Relaxed structures: Fd-3m Si(100) on I41/a CaWO4(001)

2 cells of Si(100) on 1 of CaWO4(001), with [010] along [100]; the film is strained by −3.9% and −3.9% in the plane and +3.4% along its normal. The learned potential PET-MAD placed the film on the substrate, for up to three pairs of terminations. DFT then relaxed up to 6 Å on each side of the interface, with the rest of the substrate held and the rest of the film rigid, and the same atoms of each slab alone.

The strained slab of Fd-3m Si(100) alone (H4Si34), relaxed in r2SCAN+rVV10:
38
Lattice="5.2217 0 0 0 5.2217 0 0 0 38.4" pbc="T T F"
Si 4.679 0.306 7.269
Si 1.019 1.867 8.013
Si 3.1 1.198 8.784
Si 0.35 3.949 8.784
Si 4.259 2.623 10.215
Si 1.776 5.105 10.215
Si 0.417 1.264 11.561
Si 3.027 3.873 11.692
Si 1.723 2.567 13.026
Si 4.334 5.178 13.026
Si 3.028 1.262 14.429
Si 0.418 3.873 14.429
Si 4.334 2.567 15.833
Si 1.723 5.178 15.833
Si 0.418 1.262 17.237
Si 3.028 3.873 17.237
Si 1.723 2.567 18.64
Si 4.334 5.178 18.64
Si 3.028 1.262 20.044
Si 0.418 3.873 20.044
Si 4.334 2.567 21.448
Si 1.723 5.178 21.448
Si 0.418 1.262 22.852
Si 3.028 3.873 22.852
Si 1.723 2.567 24.255
Si 4.334 5.178 24.255
Si 3.03 1.263 25.653
Si 0.42 3.874 25.653
Si 4.356 2.549 27.053
Si 1.746 5.16 27.053
Si 0.444 1.244 28.449
Si 3.055 3.855 28.449
Si 4.124 0.177 29.785
Si 1.513 2.788 29.785
H 3.077 1.218 29.959
H 0.466 3.829 29.959
H 1.864 2.443 31.185
H 4.475 5.054 31.185
